Relaxed surfaces of UTaO5 (Pbcm)

Miller indices refer to the conventional cell with roughly a = 4.0 Å, b = 12.8 Å, c = 7.5 Å. A slab's termination, or an adsorbate's site, needn't be the most stable one. Unless it was free, the lattice is the bulk crystal's, which may come from another functional.

A (011) slab with OH added as an adsorbate (HO81Ta16U16, net moment 1 μB), relaxed in r2SCAN+U with the first 32 atoms held:
114
Lattice="8.1429 0 0 0 14.9282 0 0 0 27.8382" pbc="T T F"
O 0.079 11.88 6.505
O 4.149 11.879 6.505
O 0.067 8.523 6.67
O 4.138 8.522 6.671
O 0.053 0.907 7.229
O 4.124 0.908 7.229
O 2.095 2.875 7.474
O 6.168 2.875 7.473
Ta 0.284 10.298 7.567
O 2.102 10.258 7.618
Ta 4.355 10.298 7.567
O 6.174 10.259 7.617
U 0.025 13.641 7.739
U 4.096 13.641 7.738
O 2.061 13.653 7.757
O 6.132 13.652 7.753
Ta 3.899 2.672 7.854
Ta 7.971 2.671 7.855
O 2.067 6.805 7.919
O 6.139 6.804 7.918
U 0.031 6.959 8.016
U 4.102 6.96 8.017
O 0.065 4.616 8.483
O 4.136 4.617 8.48
O 0.099 8.903 9.144
O 4.171 8.903 9.144
O 0.079 11.729 9.07
O 4.152 11.729 9.071
O 3.953 2.298 9.677
O 8.024 2.297 9.678
O 4.024 14.28 9.858
O 8.093 14.28 9.858
O 0.083 6.563 10.33
O 4.163 6.561 10.334
O 2.096 4.411 10.836
O 6.15 4.406 10.849
U 0.053 4.465 10.858
U 4.123 4.45 10.856
O 2.171 8.418 11.035
O 6.236 8.426 11.047
Ta 0.368 8.458 11.034
Ta 4.433 8.45 11.03
O 1.919 0.921 11.071
Ta 3.722 0.871 11.121
O 5.991 0.917 11.075
Ta 7.794 0.865 11.105
U 0.045 12.308 11.162
U 4.115 12.328 11.159
O 2.084 12.355 11.188
O 6.147 12.352 11.193
O 0.093 10.245 11.768
O 4.148 10.242 11.793
O 4 2.435 12.32
O 8.075 2.447 12.296
O 3.973 14.396 12.419
O 8.058 14.398 12.412
O 0.099 7.919 12.924
O 4.153 7.915 12.925
O 0.075 4.991 12.984
O 4.124 4.97 13.019
O 3.967 12.05 13.613
O 8.049 12.032 13.599
Ta 4.413 6.518 14.239
O 2.115 9.906 14.161
U 4.028 9.966 14.217
O 5.94 9.954 14.153
Ta 0.335 6.543 14.263
O 2.14 6.491 14.323
O 6.219 6.476 14.281
U 8.097 9.952 14.3
O 1.886 13.896 14.293
Ta 3.689 13.875 14.313
O 5.96 13.888 14.273
Ta 7.761 13.861 14.284
U 8.08 2.939 14.415
O 1.979 2.986 14.46
U 4.008 2.95 14.459
O 6.038 2.998 14.454
O 8.03 0.847 14.946
O 3.966 0.845 14.981
O 0.031 8.103 15.478
O 4.15 8.07 15.474
O 0.109 5.028 15.605
O 4.199 5.091 15.674
O 3.986 10.623 16.224
O 8.033 10.728 16.151
O 3.974 13.447 16.182
O 8.034 13.478 16.169
O 8.048 2.731 16.811
O 3.989 2.756 16.86
U 4.02 0.462 17.322
U 8.091 0.473 17.29
O 1.989 0.62 17.405
O 6.047 0.617 17.409
Ta 0.142 4.646 17.435
Ta 4.258 4.691 17.495
O 2.068 8.632 17.591
O 1.938 12.114 17.647
U 4.032 8.665 17.685
O 6.014 12.099 17.676
Ta 7.832 12.097 17.712
O 6 8.671 17.778
Ta 3.755 12.059 17.755
O 1.926 4.47 17.858
O 6.064 4.46 17.864
O 8.028 6.446 17.903
U 8.118 8.586 17.98
O 4.012 6.413 18.152
O 8.047 13.845 18.641
O 3.97 13.812 18.667
O 3.94 10.512 18.834
O 8.088 10.551 18.779
O 0.128 8.17 20.013
H 0.148 8.892 20.65

A (011) slab with OH added as an adsorbate (HO81Ta16U16, net moment 1 μB), relaxed in r2SCAN+U with the first 32 atoms held:
114
Lattice="8.1429 0 0 0 14.9282 0 0 0 27.8382" pbc="T T F"
O 0.079 11.88 6.505
O 4.149 11.879 6.505
O 0.067 8.523 6.67
O 4.138 8.522 6.671
O 0.053 0.907 7.229
O 4.124 0.908 7.229
O 2.095 2.875 7.474
O 6.168 2.875 7.473
Ta 0.284 10.298 7.567
O 2.102 10.258 7.618
Ta 4.355 10.298 7.567
O 6.174 10.259 7.617
U 0.025 13.641 7.739
U 4.096 13.641 7.738
O 2.061 13.653 7.757
O 6.132 13.652 7.753
Ta 3.899 2.672 7.854
Ta 7.971 2.671 7.855
O 2.067 6.805 7.919
O 6.139 6.804 7.918
U 0.031 6.959 8.016
U 4.102 6.96 8.017
O 0.065 4.616 8.483
O 4.136 4.617 8.48
O 0.099 8.903 9.144
O 4.171 8.903 9.144
O 0.079 11.729 9.07
O 4.152 11.729 9.071
O 3.953 2.298 9.677
O 8.024 2.297 9.678
O 4.024 14.28 9.858
O 8.093 14.28 9.858
O 0.078 6.554 10.329
O 4.153 6.553 10.33
O 2.09 4.41 10.842
O 6.147 4.41 10.853
U 0.048 4.468 10.854
U 4.119 4.459 10.854
O 2.162 8.408 11.041
Ta 4.429 8.448 11.041
O 6.232 8.41 11.046
Ta 0.359 8.454 11.044
O 1.916 0.921 11.058
Ta 3.718 0.868 11.1
O 5.985 0.921 11.059
Ta 7.787 0.858 11.091
U 0.045 12.305 11.17
U 4.117 12.312 11.161
O 2.082 12.357 11.191
O 6.15 12.355 11.193
O 0.086 10.24 11.765
O 4.149 10.237 11.769
O 4.002 2.439 12.305
O 8.078 2.448 12.282
O 3.985 14.427 12.424
O 8.058 14.429 12.421
O 0.096 7.885 12.929
O 4.156 7.876 12.927
O 4.117 4.941 13.049
O 0.064 4.951 13.02
O 3.969 12.076 13.578
O 8.041 12.074 13.58
O 2.009 9.937 14.218
O 6.033 9.94 14.19
U 4.021 9.968 14.246
Ta 4.399 6.53 14.28
O 6.205 6.455 14.317
Ta 0.322 6.556 14.303
U 8.09 9.956 14.293
O 1.895 13.921 14.285
Ta 3.695 13.863 14.281
O 5.962 13.92 14.29
Ta 7.764 13.867 14.284
O 1.992 3.008 14.43
U 4.019 2.989 14.406
O 6.047 3.017 14.424
U 8.092 2.981 14.365
O 2.129 6.472 14.351
O 3.974 0.873 15.002
O 8.041 0.884 14.973
O 4.145 8.038 15.53
O 0.033 8.069 15.525
O 0.096 4.996 15.628
O 4.183 5.041 15.694
O 8.031 10.729 16.234
O 3.981 13.465 16.174
O 8.057 13.494 16.165
O 3.998 10.631 16.325
O 8.065 2.697 16.916
O 4.004 2.698 16.99
U 4.032 0.459 17.23
U 8.103 0.538 17.258
O 1.89 0.638 17.319
O 6.171 0.628 17.337
Ta 0.14 4.671 17.47
Ta 4.259 4.679 17.524
O 2.082 8.656 17.658
U 4.044 8.678 17.72
Ta 7.855 12.098 17.707
O 1.967 12.165 17.711
O 6.031 12.17 17.73
O 6.007 8.692 17.82
Ta 3.786 12.044 17.783
O 1.934 4.477 17.865
O 6.079 4.465 17.867
O 8.054 6.462 17.918
U 8.125 8.637 17.966
O 4.027 6.406 18.164
O 3.993 13.939 18.624
O 8.077 13.944 18.592
O 8.091 10.598 18.828
O 3.956 10.555 18.907
O 0.107 8.2 19.996
H 0.123 8.918 20.637

A (011) slab with OH added as an adsorbate (HO81Ta16U16, net moment 1 μB), relaxed in r2SCAN+U with the first 32 atoms held:
114
Lattice="8.1429 0 0 0 14.9282 0 0 0 27.8382" pbc="T T F"
O 0.079 11.88 6.505
O 4.149 11.879 6.505
O 0.067 8.523 6.67
O 4.138 8.522 6.671
O 0.053 0.907 7.229
O 4.124 0.908 7.229
O 2.095 2.875 7.474
O 6.168 2.875 7.473
Ta 0.284 10.298 7.567
O 2.102 10.258 7.618
Ta 4.355 10.298 7.567
O 6.174 10.259 7.617
U 0.025 13.641 7.739
U 4.096 13.641 7.738
O 2.061 13.653 7.757
O 6.132 13.652 7.753
Ta 3.899 2.672 7.854
Ta 7.971 2.671 7.855
O 2.067 6.805 7.919
O 6.139 6.804 7.918
U 0.031 6.959 8.016
U 4.102 6.96 8.017
O 0.065 4.616 8.483
O 4.136 4.617 8.48
O 0.099 8.903 9.144
O 4.171 8.903 9.144
O 0.079 11.729 9.07
O 4.152 11.729 9.071
O 3.953 2.298 9.677
O 8.024 2.297 9.678
O 4.024 14.28 9.858
O 8.093 14.28 9.858
O 0.085 6.555 10.326
O 4.161 6.552 10.329
O 2.097 4.406 10.837
O 6.151 4.404 10.85
U 4.124 4.449 10.853
U 0.053 4.463 10.856
O 2.172 8.409 11.033
Ta 4.438 8.445 11.029
O 6.24 8.412 11.039
Ta 0.369 8.453 11.033
O 1.915 0.923 11.062
Ta 3.718 0.869 11.116
O 5.987 0.918 11.065
Ta 7.79 0.863 11.097
U 0.045 12.308 11.167
U 4.116 12.325 11.162
O 2.08 12.36 11.19
O 6.15 12.358 11.194
O 0.091 10.238 11.762
O 4.153 10.239 11.763
O 4.001 2.425 12.328
O 8.076 2.439 12.3
O 3.97 14.423 12.437
O 8.055 14.42 12.422
O 0.1 7.89 12.915
O 4.161 7.887 12.919
O 4.128 4.94 13.033
O 0.077 4.96 12.997
O 3.974 12.081 13.576
O 8.049 12.068 13.575
Ta 4.416 6.508 14.233
O 2.018 9.932 14.184
O 6.03 9.941 14.166
U 4.024 9.977 14.192
Ta 0.34 6.542 14.262
O 2.146 6.472 14.318
O 6.22 6.453 14.279
U 8.094 9.957 14.263
O 1.894 13.909 14.312
Ta 3.696 13.869 14.316
O 5.964 13.909 14.295
Ta 7.765 13.866 14.283
U 8.09 2.941 14.404
U 4.018 2.945 14.454
O 1.99 2.982 14.465
O 6.048 2.993 14.458
O 3.978 0.846 15.029
O 8.046 0.85 14.983
O 4.149 8.009 15.529
O 0.035 8.052 15.505
O 0.113 5.01 15.607
O 4.203 5.067 15.678
O 8.045 10.681 16.208
O 3.972 13.403 16.197
O 8.035 13.438 16.175
O 3.998 10.558 16.307
O 8.058 2.746 16.87
O 4 2.776 16.946
U 4.034 0.429 17.326
U 8.106 0.448 17.294
O 1.999 0.586 17.405
O 6.067 0.578 17.398
Ta 0.137 4.641 17.431
Ta 4.267 4.699 17.496
O 1.974 8.629 17.603
U 4.045 8.669 17.625
O 1.961 12.07 17.709
O 6.03 12.059 17.728
Ta 7.847 12.064 17.703
O 8.027 6.505 17.847
O 6.116 8.671 17.753
Ta 3.775 12.017 17.776
O 1.917 4.521 17.874
O 6.077 4.515 17.873
U 8.124 8.59 17.874
O 4.014 6.475 18.114
O 8.069 13.811 18.641
O 3.996 13.783 18.675
O 3.957 10.42 18.849
O 8.104 10.471 18.772
O 0.133 8.127 19.918
H 0.172 8.884 20.513

A (011) slab with OH added as an adsorbate (HO81Ta16U16, net moment 1 μB), relaxed in r2SCAN+U with the first 32 atoms held:
114
Lattice="8.1429 0 0 0 14.9282 0 0 0 27.8382" pbc="T T F"
O 0.079 11.88 6.505
O 4.149 11.879 6.505
O 0.067 8.523 6.67
O 4.138 8.522 6.671
O 0.053 0.907 7.229
O 4.124 0.908 7.229
O 2.095 2.875 7.474
O 6.168 2.875 7.473
Ta 0.284 10.298 7.567
O 2.102 10.258 7.618
Ta 4.355 10.298 7.567
O 6.174 10.259 7.617
U 0.025 13.641 7.739
U 4.096 13.641 7.738
O 2.061 13.653 7.757
O 6.132 13.652 7.753
Ta 3.899 2.672 7.854
Ta 7.971 2.671 7.855
O 2.067 6.805 7.919
O 6.139 6.804 7.918
U 0.031 6.959 8.016
U 4.102 6.96 8.017
O 0.065 4.616 8.483
O 4.136 4.617 8.48
O 0.099 8.903 9.144
O 4.171 8.903 9.144
O 0.079 11.729 9.07
O 4.152 11.729 9.071
O 3.953 2.298 9.677
O 8.024 2.297 9.678
O 4.024 14.28 9.858
O 8.093 14.28 9.858
O 0.084 6.554 10.328
O 4.161 6.552 10.328
O 2.096 4.408 10.839
O 6.151 4.405 10.852
U 0.053 4.465 10.86
U 4.123 4.451 10.851
O 2.17 8.408 11.035
Ta 4.437 8.446 11.029
O 6.239 8.41 11.041
Ta 0.368 8.453 11.036
O 1.913 0.922 11.06
Ta 3.716 0.867 11.112
O 5.985 0.919 11.063
Ta 7.788 0.862 11.094
U 0.044 12.307 11.168
U 4.115 12.324 11.162
O 2.081 12.359 11.189
O 6.148 12.358 11.193
O 0.09 10.239 11.759
O 4.152 10.238 11.764
O 3.999 2.427 12.323
O 8.075 2.439 12.298
O 3.969 14.424 12.434
O 8.053 14.422 12.421
O 0.102 7.892 12.923
O 4.159 7.882 12.917
O 4.127 4.94 13.033
O 0.076 4.958 13.006
O 3.971 12.084 13.575
O 8.045 12.071 13.57
Ta 4.414 6.511 14.235
O 2.018 9.932 14.19
O 6.028 9.937 14.161
U 4.023 9.978 14.193
Ta 0.338 6.548 14.278
O 2.145 6.475 14.33
O 6.22 6.453 14.286
U 8.093 9.953 14.273
O 1.89 13.915 14.309
Ta 3.692 13.873 14.311
O 5.959 13.911 14.293
Ta 7.76 13.864 14.28
U 4.016 2.946 14.442
U 8.088 2.943 14.397
O 1.987 2.982 14.459
O 6.046 2.995 14.452
O 3.977 0.849 15.025
O 8.039 0.855 14.985
O 0.038 8.049 15.528
O 4.157 8.013 15.529
O 0.113 5.006 15.617
O 4.2 5.059 15.672
O 8.03 10.709 16.189
O 3.965 13.401 16.192
O 8.028 13.442 16.173
O 4 10.566 16.298
O 8.053 2.737 16.893
O 3.991 2.769 16.944
U 4.027 0.433 17.326
U 8.099 0.44 17.292
O 1.998 0.582 17.401
O 6.053 0.579 17.408
Ta 0.144 4.626 17.437
Ta 4.255 4.683 17.487
O 2.145 8.604 17.574
U 4.033 8.655 17.643
O 1.954 12.065 17.7
O 6.015 12.057 17.728
Ta 7.833 12.054 17.698
O 5.922 8.65 17.785
Ta 3.768 12.027 17.755
O 1.929 4.516 17.87
O 6.059 4.5 17.872
O 8.007 6.475 17.891
U 8.118 8.552 17.947
O 4.007 6.474 18.098
O 8.063 13.808 18.637
O 3.984 13.776 18.671
O 3.943 10.409 18.829
O 8.09 10.468 18.767
O 0.166 8.123 19.98
H 0.189 8.88 20.576

A (011) slab with O added as an adsorbate (O81Ta16U16), relaxed in r2SCAN+U with the first 32 atoms held:
113
Lattice="8.1429 0 0 0 14.9282 0 0 0 27.8382" pbc="T T F"
O 0.079 11.88 6.505
O 4.149 11.879 6.505
O 0.067 8.523 6.67
O 4.138 8.522 6.671
O 0.053 0.907 7.229
O 4.124 0.908 7.229
O 2.095 2.875 7.474
O 6.168 2.875 7.473
Ta 0.284 10.298 7.567
O 2.102 10.258 7.618
Ta 4.355 10.298 7.567
O 6.174 10.259 7.617
U 0.025 13.641 7.739
U 4.096 13.641 7.738
O 2.061 13.653 7.757
O 6.132 13.652 7.753
Ta 3.899 2.672 7.854
Ta 7.971 2.671 7.855
O 2.067 6.805 7.919
O 6.139 6.804 7.918
U 0.031 6.959 8.016
U 4.102 6.96 8.017
O 0.065 4.616 8.483
O 4.136 4.617 8.48
O 0.099 8.903 9.144
O 4.171 8.903 9.144
O 0.079 11.729 9.07
O 4.152 11.729 9.071
O 3.953 2.298 9.677
O 8.024 2.297 9.678
O 4.024 14.28 9.858
O 8.093 14.28 9.858
O 0.083 6.553 10.332
O 4.157 6.552 10.327
O 2.092 4.406 10.84
O 6.151 4.407 10.85
U 0.051 4.463 10.858
U 4.121 4.45 10.854
Ta 0.361 8.449 11.041
O 2.164 8.406 11.041
Ta 4.437 8.444 11.028
O 6.24 8.403 11.041
O 1.913 0.924 11.062
Ta 3.716 0.871 11.115
O 5.983 0.919 11.06
Ta 7.785 0.862 11.091
U 0.045 12.306 11.167
U 4.116 12.324 11.16
O 2.08 12.355 11.19
O 6.151 12.36 11.191
O 0.083 10.235 11.763
O 4.156 10.237 11.759
O 4.002 2.43 12.323
O 8.071 2.442 12.289
O 3.969 14.421 12.429
O 8.049 14.425 12.421
O 0.1 7.897 12.945
O 4.162 7.885 12.915
O 0.079 4.963 13.012
O 4.132 4.955 13.021
O 3.972 12.082 13.567
O 8.043 12.072 13.567
Ta 4.424 6.511 14.232
O 2.016 9.93 14.183
O 6.041 9.939 14.165
U 4.029 9.978 14.191
Ta 0.335 6.538 14.288
O 2.14 6.48 14.334
O 6.23 6.454 14.295
U 8.099 9.961 14.267
O 1.884 13.913 14.299
Ta 3.686 13.87 14.305
O 5.957 13.908 14.294
Ta 7.758 13.865 14.278
U 8.09 2.941 14.388
O 1.981 2.968 14.449
U 4.017 2.939 14.458
O 6.055 2.998 14.459
O 3.975 0.84 15.008
O 8.037 0.85 14.995
O 4.169 8.023 15.513
O 0.127 4.973 15.611
O 0.044 8.034 15.591
O 4.188 5.07 15.661
O 8.046 10.689 16.189
O 3.949 13.401 16.186
O 8.033 13.433 16.17
O 4.002 10.58 16.281
O 8.045 2.719 16.926
O 3.971 2.771 16.867
U 4.019 0.436 17.322
U 8.091 0.433 17.29
O 1.998 0.584 17.406
O 6.037 0.576 17.393
Ta 0.146 4.607 17.44
Ta 4.227 4.69 17.479
O 2.174 8.62 17.511
U 4.056 8.665 17.635
Ta 3.76 12.035 17.745
O 1.946 12.061 17.705
O 6.008 12.063 17.706
Ta 7.824 12.055 17.698
O 7.944 6.431 17.843
O 5.943 8.657 17.769
O 1.942 4.52 17.868
O 6.018 4.472 17.874
U 0.009 8.536 17.92
O 4.011 6.482 18.081
O 8.05 13.809 18.637
O 8.058 10.458 18.732
O 3.982 13.777 18.663
O 3.955 10.412 18.811
O 0.295 8.131 19.646

A (011) slab with O added as an adsorbate (O81Ta16U16, net moment 2 μB), relaxed in r2SCAN+U with the first 32 atoms held:
113
Lattice="8.1429 0 0 0 14.9282 0 0 0 27.8382" pbc="T T F"
O 0.079 11.88 6.505
O 4.149 11.879 6.505
O 0.067 8.523 6.67
O 4.138 8.522 6.671
O 0.053 0.907 7.229
O 4.124 0.908 7.229
O 2.095 2.875 7.474
O 6.168 2.875 7.473
Ta 0.284 10.298 7.567
O 2.102 10.258 7.618
Ta 4.355 10.298 7.567
O 6.174 10.259 7.617
U 0.025 13.641 7.739
U 4.096 13.641 7.738
O 2.061 13.653 7.757
O 6.132 13.652 7.753
Ta 3.899 2.672 7.854
Ta 7.971 2.671 7.855
O 2.067 6.805 7.919
O 6.139 6.804 7.918
U 0.031 6.959 8.016
U 4.102 6.96 8.017
O 0.065 4.616 8.483
O 4.136 4.617 8.48
O 0.099 8.903 9.144
O 4.171 8.903 9.144
O 0.079 11.729 9.07
O 4.152 11.729 9.071
O 3.953 2.298 9.677
O 8.024 2.297 9.678
O 4.024 14.28 9.858
O 8.093 14.28 9.858
O 0.083 6.554 10.333
O 4.157 6.553 10.327
O 2.094 4.407 10.841
O 6.154 4.407 10.849
U 4.124 4.45 10.853
U 0.053 4.463 10.86
O 2.164 8.409 11.04
Ta 4.437 8.444 11.027
O 6.24 8.403 11.042
Ta 0.361 8.451 11.04
O 1.914 0.924 11.063
Ta 3.717 0.873 11.116
O 5.984 0.92 11.061
Ta 7.787 0.862 11.093
U 0.043 12.306 11.168
U 4.115 12.329 11.158
O 2.079 12.356 11.19
O 6.149 12.363 11.19
O 0.079 10.236 11.761
O 4.158 10.239 11.759
O 4.001 2.431 12.325
O 8.072 2.444 12.29
O 3.97 14.422 12.43
O 8.049 14.423 12.422
O 0.1 7.9 12.946
O 4.159 7.89 12.914
O 0.076 4.965 13.013
O 4.134 4.959 13.018
O 3.977 12.082 13.567
O 8.041 12.069 13.57
Ta 4.42 6.511 14.227
O 2.012 9.94 14.167
O 6.034 9.935 14.171
U 4.023 9.981 14.18
Ta 0.337 6.54 14.287
O 2.142 6.479 14.329
O 6.226 6.46 14.295
U 8.094 9.959 14.273
O 1.886 13.909 14.298
Ta 3.688 13.869 14.305
O 5.958 13.906 14.297
Ta 7.759 13.864 14.28
U 8.086 2.94 14.392
U 4.014 2.938 14.462
O 1.977 2.969 14.453
O 6.052 2.998 14.461
O 3.975 0.838 15.006
O 8.038 0.852 14.991
O 4.153 8.023 15.515
O 0.132 4.981 15.616
O 0.047 8.035 15.586
O 4.187 5.077 15.659
O 8.048 10.695 16.193
O 3.95 13.4 16.188
O 8.038 13.44 16.171
O 3.993 10.572 16.283
O 8.049 2.721 16.924
O 3.977 2.776 16.854
U 4.023 0.438 17.322
U 8.095 0.437 17.292
O 2.002 0.591 17.414
O 6.041 0.581 17.394
Ta 0.158 4.612 17.442
Ta 4.224 4.698 17.478
O 2.152 8.626 17.547
U 4.05 8.673 17.619
O 5.949 8.668 17.719
Ta 3.766 12.036 17.748
O 1.952 12.065 17.709
O 6.008 12.069 17.703
Ta 7.826 12.057 17.7
O 1.956 4.517 17.864
O 6.013 4.477 17.873
O 7.959 6.426 17.864
U 8.139 8.54 17.938
O 4.011 6.495 18.076
O 8.052 13.812 18.638
O 8.058 10.469 18.74
O 3.986 13.781 18.664
O 3.965 10.408 18.811
O 0.207 8.139 19.679

A (011) slab with O added as an adsorbate (O81Ta16U16), relaxed in r2SCAN+U with the first 32 atoms held:
113
Lattice="8.1429 0 0 0 14.9282 0 0 0 27.8382" pbc="T T F"
O 0.079 11.88 6.505
O 4.149 11.879 6.505
O 0.067 8.523 6.67
O 4.138 8.522 6.671
O 0.053 0.907 7.229
O 4.124 0.908 7.229
O 2.095 2.875 7.474
O 6.168 2.875 7.473
Ta 0.284 10.298 7.567
O 2.102 10.258 7.618
Ta 4.355 10.298 7.567
O 6.174 10.259 7.617
U 0.025 13.641 7.739
U 4.096 13.641 7.738
O 2.061 13.653 7.757
O 6.132 13.652 7.753
Ta 3.899 2.672 7.854
Ta 7.971 2.671 7.855
O 2.067 6.805 7.919
O 6.139 6.804 7.918
U 0.031 6.959 8.016
U 4.102 6.96 8.017
O 0.065 4.616 8.483
O 4.136 4.617 8.48
O 0.099 8.903 9.144
O 4.171 8.903 9.144
O 0.079 11.729 9.07
O 4.152 11.729 9.071
O 3.953 2.298 9.677
O 8.024 2.297 9.678
O 4.024 14.28 9.858
O 8.093 14.28 9.858
O 0.085 6.564 10.336
O 4.158 6.56 10.328
O 2.091 4.408 10.836
O 6.154 4.414 10.851
U 0.052 4.464 10.862
U 4.122 4.453 10.856
O 2.162 8.423 11.043
O 6.242 8.416 11.043
Ta 0.359 8.455 11.038
Ta 4.439 8.45 11.03
O 1.919 0.921 11.072
Ta 3.722 0.872 11.122
O 5.989 0.917 11.07
Ta 7.792 0.867 11.102
U 0.044 12.313 11.163
O 2.08 12.349 11.187
U 4.116 12.325 11.155
O 6.151 12.357 11.192
O 0.083 10.241 11.786
O 4.159 10.244 11.777
O 4.002 2.436 12.321
O 8.07 2.451 12.29
O 3.975 14.395 12.418
O 8.055 14.401 12.409
O 4.154 7.902 12.908
O 0.079 4.995 12.995
O 4.121 4.977 13.007
O 0.097 7.937 12.953
O 3.968 12.038 13.603
O 8.044 12.045 13.595
O 6.138 9.916 14.134
Ta 4.417 6.519 14.229
O 1.912 9.936 14.192
U 4.027 9.981 14.226
Ta 0.332 6.542 14.286
O 2.137 6.502 14.331
O 6.222 6.467 14.286
U 8.096 9.946 14.269
O 1.885 13.893 14.287
Ta 3.686 13.871 14.309
O 5.952 13.885 14.274
Ta 7.754 13.864 14.281
U 8.077 2.94 14.409
O 1.966 2.975 14.448
U 4.004 2.943 14.467
O 6.045 3.005 14.455
O 3.962 0.84 14.968
O 8.023 0.844 14.953
O 0.023 8.082 15.528
O 4.163 8.088 15.455
O 0.123 5.011 15.613
O 4.184 5.097 15.662
O 8.03 10.743 16.117
O 3.997 10.627 16.217
O 3.969 13.448 16.179
O 8.034 13.469 16.161
O 8.044 2.717 16.842
O 3.974 2.76 16.812
U 4.014 0.463 17.313
U 8.086 0.465 17.289
O 1.984 0.617 17.401
O 6.041 0.614 17.393
Ta 0.152 4.621 17.441
Ta 4.234 4.702 17.485
O 2.075 8.639 17.518
O 1.94 12.11 17.644
U 4.05 8.678 17.663
O 6.04 8.686 17.733
O 6.004 12.095 17.666
Ta 7.823 12.092 17.698
Ta 3.754 12.062 17.754
O 6.029 4.443 17.858
O 1.948 4.474 17.853
O 7.988 6.401 17.909
U 0.002 8.55 17.996
O 4.018 6.439 18.12
O 8.038 13.832 18.637
O 8.083 10.533 18.731
O 3.969 13.819 18.657
O 3.942 10.503 18.82
O 0.23 8.167 19.745

A (011) slab with O added as an adsorbate (O81Ta16U16), relaxed in r2SCAN+U with the first 32 atoms held:
113
Lattice="8.1429 0 0 0 14.9282 0 0 0 27.8382" pbc="T T F"
O 0.079 11.88 6.505
O 4.149 11.879 6.505
O 0.067 8.523 6.67
O 4.138 8.522 6.671
O 0.053 0.907 7.229
O 4.124 0.908 7.229
O 2.095 2.875 7.474
O 6.168 2.875 7.473
Ta 0.284 10.298 7.567
O 2.102 10.258 7.618
Ta 4.355 10.298 7.567
O 6.174 10.259 7.617
U 0.025 13.641 7.739
U 4.096 13.641 7.738
O 2.061 13.653 7.757
O 6.132 13.652 7.753
Ta 3.899 2.672 7.854
Ta 7.971 2.671 7.855
O 2.067 6.805 7.919
O 6.139 6.804 7.918
U 0.031 6.959 8.016
U 4.102 6.96 8.017
O 0.065 4.616 8.483
O 4.136 4.617 8.48
O 0.099 8.903 9.144
O 4.171 8.903 9.144
O 0.079 11.729 9.07
O 4.152 11.729 9.071
O 3.953 2.298 9.677
O 8.024 2.297 9.678
O 4.024 14.28 9.858
O 8.093 14.28 9.858
O 0.082 6.565 10.332
O 4.161 6.562 10.333
O 2.094 4.411 10.835
O 6.151 4.41 10.848
U 0.052 4.465 10.856
U 4.123 4.453 10.858
O 2.167 8.418 11.037
O 6.234 8.425 11.047
Ta 0.364 8.461 11.037
Ta 4.432 8.453 11.029
O 1.919 0.919 11.076
Ta 3.723 0.877 11.124
O 5.99 0.918 11.072
Ta 7.793 0.868 11.108
U 0.045 12.309 11.158
U 4.115 12.332 11.154
O 2.082 12.363 11.183
O 6.148 12.353 11.193
O 0.093 10.25 11.767
O 4.148 10.246 11.783
O 3.999 2.44 12.319
O 8.07 2.451 12.29
O 3.977 14.401 12.421
O 8.045 14.392 12.413
O 0.095 7.936 12.938
O 4.149 7.92 12.923
O 0.078 5.005 12.981
O 4.124 4.983 13.012
O 3.959 12.048 13.602
O 8.052 12.019 13.619
O 5.94 9.963 14.146
Ta 4.414 6.519 14.233
O 2.118 9.901 14.168
U 4.029 9.963 14.207
Ta 0.333 6.54 14.258
O 2.137 6.501 14.321
O 6.218 6.477 14.28
U 8.098 9.946 14.316
O 1.88 13.894 14.284
Ta 3.682 13.869 14.305
O 5.954 13.87 14.279
Ta 7.755 13.855 14.284
U 8.074 2.935 14.422
U 4.002 2.943 14.475
O 1.965 2.97 14.461
O 6.04 3.005 14.465
O 8.019 0.836 14.95
O 3.967 0.839 14.967
O 0.025 8.105 15.497
O 4.163 8.082 15.47
O 0.11 5.021 15.598
O 4.179 5.106 15.67
O 3.997 10.628 16.225
O 8.037 10.708 16.182
O 3.958 13.448 16.182
O 8.036 13.469 16.172
O 8.042 2.731 16.807
O 3.976 2.763 16.807
U 4.012 0.47 17.313
U 8.084 0.476 17.286
O 1.984 0.633 17.404
O 6.037 0.62 17.399
Ta 0.129 4.65 17.433
Ta 4.227 4.713 17.492
O 2.072 8.676 17.505
U 4.046 8.701 17.669
O 1.933 12.115 17.662
O 6.005 12.114 17.677
Ta 7.82 12.106 17.719
O 6.037 8.691 17.754
Ta 3.748 12.073 17.753
O 1.926 4.482 17.85
O 6.032 4.457 17.859
O 7.99 6.437 17.867
U 0.003 8.6 18
O 4.006 6.438 18.129
O 8.04 13.858 18.641
O 3.964 13.822 18.659
O 3.946 10.51 18.825
O 8.062 10.56 18.788
O 0.265 8.17 19.733
